Relaxed structures from a DFT study of interstitial H near the interface of amorphous HfO2 on amorphous In3GaZn2O8

They can include metastable forms and reference structures, such as a clean host or a free molecule. Learned potentials proposed many of the starting structures, and made any amorphous part.

A periodic cell (Ga20HHf80In60O320Zn40, net moment 1 μB), relaxed in HSE06:
521
Lattice="11 11 0 -11 11 0 0 0 26.6804" pbc="T T T"
O 4.315 5.776 0.319
In 1.7 9.251 0.291
O 4.34 16.779 0.324
In 1.718 20.241 0.265
O -5.963 11.033 0.532
O 5.051 11.024 0.529
O -7.523 8.286 0.716
O 3.467 8.291 0.709
Ga 0.85 4.09 0.763
Ga 0.829 15.076 0.751
O -0.478 5.414 0.94
O -0.498 16.392 0.914
In -1.358 1.834 0.955
In -1.352 12.814 0.959
Zn -5.934 12.887 1.115
Zn 5.079 12.883 1.104
O 0.406 18.783 1.115
O 0.319 7.865 1.183
O -3.979 5.292 1.429
Zn -4.115 7.379 1.41
Zn 6.902 7.401 1.428
O -3.973 16.312 1.432
O -3.573 9.676 1.465
O 7.428 9.67 1.47
O -2.174 7.343 1.562
O -2.145 18.357 1.568
In -1.395 9.385 1.801
In -1.39 20.402 1.791
O 0.598 2.587 1.905
O 0.703 10.255 1.918
In -9.099 11.944 1.932
In 1.918 11.958 1.93
O 0.603 13.594 1.916
O 0.697 21.214 1.894
O 1.923 5.041 2.041
In -6.147 9.52 1.955
In 4.845 9.52 1.962
O 1.938 16.068 1.963
In 3.645 6.518 2.105
In 3.657 17.527 2.103
Zn -3.785 11.415 2.302
Zn 7.218 11.411 2.308
In -2.114 5.28 2.359
Ga 0.71 6.471 2.4
O -7.439 13.152 2.443
O 3.572 13.162 2.436
Zn -5.062 15.134 2.449
In -2.105 16.273 2.354
Ga 0.73 17.462 2.4
O -1.77 11.409 2.484
O 9.235 11.417 2.481
O -4.553 13.289 2.516
O 6.449 13.283 2.518
Zn 5.932 15.126 2.457
O -1.825 3.22 2.773
O -5.626 7.627 2.756
O 5.365 7.624 2.752
O -1.827 14.213 2.776
O -7.892 10.408 2.919
O 3.118 10.415 2.926
O 2.104 7.381 3.237
Zn 3.029 3.806 3.31
Zn 3.019 14.825 3.273
O 2.114 18.363 3.262
O 4.603 5.039 3.447
O 4.6 16.042 3.446
O -5.236 10.705 3.549
O 5.767 10.706 3.552
O -0.519 5.988 3.668
In 1.518 9.27 3.694
O -0.511 16.981 3.655
In 1.521 20.254 3.692
Zn -6.797 11.837 3.85
O -0.761 9.108 3.893
Zn 4.211 11.849 3.852
O -0.755 20.104 3.883
In 0.005 3.361 4.001
Zn -3.234 13.446 3.977
Zn 7.773 13.444 3.975
In -0.001 14.359 4.008
O -3.119 5.632 4.245
O -3.11 16.632 4.242
O 0.652 1.287 4.306
O 0.644 12.295 4.324
In -1.072 11.127 4.526
In 9.933 11.124 4.523
In -5.248 6.585 4.665
In 5.75 6.585 4.662
In -1.785 7.398 4.677
In -1.781 18.395 4.668
O 1.849 3.96 4.799
O 1.845 14.999 4.759
O -3.742 8.103 4.877
O 7.26 8.103 4.861
O -3.006 11.684 4.949
O 7.999 11.681 4.946
In -4.387 9.943 5.327
In 6.615 9.94 5.327
O -7.543 12.314 5.507
O 3.454 12.314 5.509
O -1.204 3.68 5.638
O -1.204 14.685 5.644
O 3.806 6.907 5.668
O -9.176 9.287 5.74
O 1.823 9.296 5.742
O -3.941 14.102 5.688
O 7.06 14.098 5.685
O 3.815 17.907 5.675
Ga -2.917 4.658 5.855
Ga -2.916 15.661 5.857
In 2.591 5.26 6.235
In 2.592 16.261 6.224
O -6.281 9.709 6.322
O 4.72 9.707 6.322
In -9.487 12.132 6.252
In 1.511 12.112 6.26
O -4.693 5.517 6.354
O -4.692 16.523 6.352
Ga -7.669 8.468 6.514
Ga 3.329 8.469 6.513
O -0.37 11.018 6.534
O 10.638 11.024 6.529
O -1.118 7.913 6.558
O -1.118 18.914 6.551
Ga -6.761 11.403 6.918
Ga 4.24 11.402 6.917
Zn -5.499 14.599 6.883
Zn 5.5 14.597 6.879
Zn 0.297 9.159 6.98
In -3.391 12.428 6.957
In 7.611 12.426 6.955
Zn 0.298 20.162 6.975
O -3.583 10.364 7.208
O 7.42 10.362 7.206
O -5.45 12.573 7.401
O 5.552 12.571 7.399
O 3.831 4.266 7.505
O -2.195 5.299 7.456
O 1.006 5.504 7.49
O 3.826 15.26 7.498
O -2.196 16.301 7.458
O 1.01 16.501 7.485
In -0.436 3.962 7.664
In -0.435 14.962 7.667
O 0.838 2.244 7.923
Ga -1.86 7.03 7.946
O -8.285 11.28 7.912
O 2.719 11.275 7.914
O 0.837 13.239 7.923
Ga -1.86 18.033 7.943
O -1.931 2.302 8.069
O -1.932 13.303 8.07
Zn -4.645 6.05 8.173
O 2.804 8.103 8.244
Zn -4.643 17.052 8.174
O 2.806 19.103 8.247
In -0.71 11.568 8.571
In 10.294 11.569 8.568
O -3.471 7.546 8.742
O 7.53 7.549 8.74
O -4.671 15.081 8.812
O 6.327 15.078 8.812
O 0.464 9.754 8.867
O 0.465 20.753 8.864
Zn 1.465 6.712 8.983
Zn 1.466 17.712 8.978
In -3.979 9.651 9.089
In 7.023 9.654 9.089
O -0.6 7.009 9.293
O -0.598 18.009 9.289
Zn -5.584 12.317 9.417
Zn 5.416 12.318 9.416
Zn -8.876 12.921 9.359
Zn 2.122 12.921 9.361
In -8.396 9.776 9.526
In 2.603 9.774 9.528
In 4.297 15.459 9.545
In 4.302 4.461 9.552
O -5.993 10.385 9.574
O 5.009 10.386 9.574
In -2.986 3.351 9.748
O -1.975 10.033 9.737
O 9.027 10.033 9.735
O 7.284 12.249 9.726
O -3.717 12.252 9.726
In -2.985 14.353 9.749
O -0.975 4.225 9.79
O -5.74 6.412 9.831
O 5.261 6.415 9.832
O -0.972 15.225 9.791
O -7.021 13.45 9.889
O 3.977 13.449 9.888
O 2.652 16.646 10.249
O 2.653 5.647 10.251
Ga -0.509 8.79 10.261
Ga -0.507 19.79 10.258
O -0.583 1.188 10.519
O -0.585 12.188 10.521
O 1.317 8.025 10.711
O -8.691 11.437 10.741
O 2.308 11.436 10.742
O 1.316 19.024 10.71
Ga -1.209 5.893 10.78
Ga -1.207 16.894 10.778
In -4.005 7.043 10.987
In 6.997 7.045 10.987
In 3.768 7.172 11.137
In 3.766 18.171 11.133
O 1.642 2.954 11.186
O -3 5.258 11.166
O -4.367 9.06 11.157
O 6.636 9.062 11.158
In 8.514 11.574 11.249
O 1.641 13.953 11.186
O -2.998 16.259 11.165
O -1.847 7.652 11.326
In -2.488 11.575 11.25
O -1.845 18.652 11.325
O -7.437 9.137 11.538
O 3.565 9.138 11.538
Ga -5.847 10.12 11.538
Ga 5.155 10.121 11.537
In -0.397 3.018 11.578
In -0.397 14.019 11.581
O -2.491 2.697 11.767
Zn -10.25 11.374 11.846
Zn 0.749 11.374 11.847
O -2.492 13.698 11.768
In -7.445 12.911 11.922
In 3.555 12.911 11.922
O 4.039 4.06 12.109
In 2.025 4.773 12.107
O -0.207 9.677 12.084
O 4.037 15.058 12.11
In 2.025 15.773 12.106
O -0.206 20.678 12.084
O -0.133 5.222 12.166
O -5.583 11.874 12.22
O 5.417 11.875 12.221
O -0.133 16.222 12.166
O -5.602 6.741 12.545
O 5.4 6.742 12.546
In 1.313 8.313 12.784
In 1.314 19.313 12.783
Zn -2.96 4.2 12.905
Zn -2.959 15.203 12.905
O -2.947 10.692 13.025
O 8.056 10.693 13.025
In -1.887 8.789 13.081
In -1.886 19.79 13.08
O -0.174 1.51 13.157
O 2.593 6.587 13.166
O -0.174 12.51 13.158
O 2.591 17.586 13.167
Ga 4.968 5.09 13.273
Ga 4.967 16.089 13.272
O -8.383 12.004 13.564
O 2.618 12.005 13.565
O -5.799 9.852 13.672
O 5.202 9.853 13.672
O -4.613 15.091 13.801
O 6.386 15.09 13.801
O -0.308 7.482 13.857
O -0.308 18.483 13.857
O 1.231 3.929 13.952
Zn -5.134 8.044 13.979
Zn 5.868 8.046 13.979
O 1.231 14.929 13.952
O -3.274 7.741 14.102
O 7.727 7.741 14.102
Hf -4.641 11.412 14.209
Hf 6.36 11.413 14.21
Zn -7.628 10.365 14.331
Zn 3.373 10.366 14.331
O -1.809 4.593 14.416
Hf -0.033 5.573 14.369
O -1.808 15.594 14.417
Hf -0.031 16.574 14.371
O 2.232 8.767 14.647
O 2.232 19.766 14.648
Hf 1.192 2.029 14.684
Zn -1.209 11.736 14.701
Zn 9.791 11.734 14.7
Hf 1.193 13.03 14.685
O 4.316 5.302 15.008
O 4.316 16.301 15.008
O -5.787 12.925 15.098
O 5.212 12.925 15.098
Hf 3.131 6.998 15.343
Hf 3.13 17.997 15.343
O -10.505 10.954 15.394
O 0.495 10.954 15.395
O -2.924 11.458 15.387
O 8.076 11.457 15.388
Zn -2.712 6.719 15.575
Zn -2.71 17.72 15.575
O -0.555 2.444 15.663
O -6.109 7.976 15.674
O 4.891 7.978 15.674
O -0.554 13.445 15.664
O 1.482 5.915 15.815
Hf -5.177 14.899 15.774
Hf 5.821 14.898 15.774
O 1.483 16.913 15.818
O -5.132 10.766 16.186
O 5.869 10.768 16.186
O -8.536 13.376 16.231
O 2.464 13.378 16.233
O -0.994 5.951 16.251
O -7.876 10.717 16.289
O 3.123 10.718 16.289
O -0.993 16.952 16.252
Hf -1.744 3.866 16.437
O -4.048 5.451 16.388
O -3.515 13.812 16.39
O 7.485 13.811 16.39
Hf -1.743 14.867 16.438
O -4.047 16.452 16.388
Hf -9.625 9.741 16.678
Hf 1.374 9.742 16.678
Hf -6.655 12.213 16.847
Hf 4.345 12.213 16.849
O -3.358 7.94 17.068
O 7.643 7.941 17.068
Hf -5.188 8.936 17.201
Hf 5.814 8.937 17.201
O 2.481 7.832 17.259
Hf -3.214 11.923 17.316
Hf 7.786 11.922 17.316
O -6.335 14.394 17.342
O 4.665 14.394 17.344
O 2.482 18.831 17.259
O -0.205 8.295 17.382
O -0.203 19.295 17.384
O 0.141 4.119 17.597
Hf 0.645 6.421 17.637
O 0.142 15.12 17.599
Hf 0.647 17.421 17.642
O -1.53 10.694 17.671
O 9.471 10.694 17.671
Hf 2.021 3.319 17.909
Hf 2.021 14.322 17.911
O -1.751 2.088 18.243
O -2.361 4.664 18.217
O -1.75 13.089 18.242
O -2.361 15.665 18.218
Hf -1.958 8.817 18.345
O -5.053 12.274 18.325
O 5.947 12.276 18.327
Hf -1.956 19.817 18.346
Hf -3.917 6.027 18.352
O -5.688 7.396 18.434
O 5.312 7.398 18.433
Hf -3.916 17.028 18.352
O -6.502 9.899 18.529
O 4.499 9.902 18.527
O -3.778 10.028 18.523
O 7.223 10.029 18.524
O -9.709 10.68 18.475
O 1.29 10.681 18.475
O 2.186 5.19 18.704
O -7.633 12.893 18.679
O 3.366 12.894 18.681
O 2.184 16.191 18.71
O 0.902 2.143 19.124
O 0.902 13.144 19.125
Hf -0.511 0.576 19.228
Hf -0.511 11.578 19.227
O -5.018 15.815 19.327
O 5.981 15.814 19.329
Hf -0.944 3.687 19.433
Hf -7.372 8.155 19.401
Hf 3.628 8.158 19.398
Hf -5.754 14 19.446
Hf 5.244 14.001 19.449
Hf -0.944 14.689 19.434
O -0.307 5.891 19.504
O -2.649 7.197 19.501
O -0.307 16.891 19.507
O -2.649 18.198 19.502
O 1.516 7.736 19.757
O 1.516 18.735 19.757
O -0.979 9.499 19.999
Hf -5.102 10.7 20.032
Hf 5.899 10.703 20.032
O -0.977 20.501 19.999
Hf -8.499 11.686 20.09
Hf 2.501 11.688 20.091
O -4.171 13.449 20.516
O 6.828 13.451 20.519
Hf 1.538 5.791 20.625
Hf 1.535 16.793 20.635
O -1.162 1.953 20.702
O -2.28 4.509 20.732
O 3.636 6.567 20.653
O -8.279 9.727 20.748
O 2.722 9.728 20.747
O -6.48 12.04 20.727
O 4.519 12.043 20.727
O -1.164 12.954 20.702
O -2.279 15.51 20.734
O 3.633 17.565 20.659
O -5.929 9.034 20.91
O 5.072 9.035 20.907
O 0.492 4.003 21.03
O -10.358 11.199 21.003
O 0.64 11.199 21.001
O 0.491 15.004 21.034
Hf -1.693 6.349 21.137
O -6.697 14.694 21.148
Hf -1.693 17.352 21.14
Hf 0.712 9.091 21.189
O 4.302 14.694 21.154
Hf 0.712 20.087 21.194
O -3.678 10.638 21.386
O 7.32 10.64 21.389
O -8.693 12.934 21.718
O 2.304 12.933 21.72
O 0.114 6.989 21.882
O 0.112 17.993 21.883
Hf -3.507 14.495 22
Hf 7.489 14.501 22.002
Hf 0.326 2.156 22.076
O -2.946 7.613 22.103
Hf 0.322 13.157 22.078
O -2.948 18.615 22.105
Hf 4.398 5.498 22.226
Hf 4.393 16.497 22.233
O -4.59 5.219 22.391
O -4.586 16.214 22.391
O 2.261 5.645 22.524
O 2.259 16.645 22.536
Hf -7.095 9.15 22.603
Hf 3.911 9.147 22.601
Hf -2.782 9.527 22.666
Hf 8.217 9.53 22.669
Hf -6.838 13.153 22.651
Hf 4.158 13.154 22.655
O 1.968 8.576 22.824
O -0.765 9.401 22.801
O 1.967 19.571 22.825
O -0.767 20.414 22.8
O -2.147 5.36 23.078
O -6.792 11.046 23.125
O 4.213 11.042 23.121
O -2.14 16.365 23.081
O -2.101 2.621 23.278
O -6.207 7.379 23.276
O 4.813 7.376 23.27
O -4.8 13.364 23.261
O 6.197 13.368 23.263
O -2.098 13.62 23.277
O 4.043 4.054 23.629
O 4.037 15.053 23.639
O 0.611 0.689 23.725
O 0.598 11.684 23.721
O 0.431 3.257 23.816
Hf -3.729 6.591 23.804
Hf 1.336 6.877 23.794
O 0.431 14.256 23.817
Hf -3.732 17.591 23.801
Hf 1.352 17.875 23.823
O -2.375 10.915 24.246
O 8.624 10.919 24.25
O -3.718 8.651 24.26
O 7.289 8.652 24.268
Hf -1.277 4.214 24.546
Hf -1.275 15.217 24.549
O -7.777 12.843 24.57
O 3.212 12.828 24.561
Hf -0.48 10.249 24.691
Hf -3.455 12.705 24.674
Hf 7.542 12.706 24.674
Hf -0.478 21.263 24.689
O -7.247 9.213 24.849
O 3.77 9.207 24.84
O -0.078 5.926 24.881
O -4.857 11.2 24.946
O 6.144 11.201 24.943
O -0.064 16.92 24.908
O -5.236 5.811 25.003
O 5.762 5.805 25.009
O 2.827 6.309 25
O 2.812 17.315 25.045
O 0.594 19.519 25.24
Hf 1.176 1.918 25.263
O 0.6 8.508 25.256
Hf -6.866 11.128 25.269
Hf 4.135 11.122 25.266
Hf 1.174 12.904 25.258
O -2.958 3.513 25.482
O -2.578 6.264 25.487
O -2.956 14.513 25.479
O -2.583 17.255 25.485
Hf 3.871 4.324 25.598
Hf -6.506 7.4 25.587
Hf 4.5 7.4 25.591
Hf 3.849 15.343 25.606
Hf -3.693 9.897 26.075
Hf 7.303 9.902 26.078
O -0.153 0.596 26.189
O -0.395 3.152 26.212
O -1.699 9.15 26.207
O -0.141 11.57 26.194
O -0.403 14.12 26.208
O -1.693 20.161 26.219
O 2.181 3.516 26.293
Zn -4.243 4.682 26.306
O 2.163 14.515 26.28
Zn -4.219 15.698 26.307
Hf -0.966 7.114 26.363
O -5.715 14.189 26.407
O 5.266 14.189 26.399
Hf -0.972 18.117 26.363
O -8.623 11.299 26.502
O 2.386 11.296 26.506
H 1.752 6.29 26.593
O -4.956 8.314 26.554
O 6.05 8.306 26.555
O -3.035 11.968 26.625
O 7.96 11.972 26.628
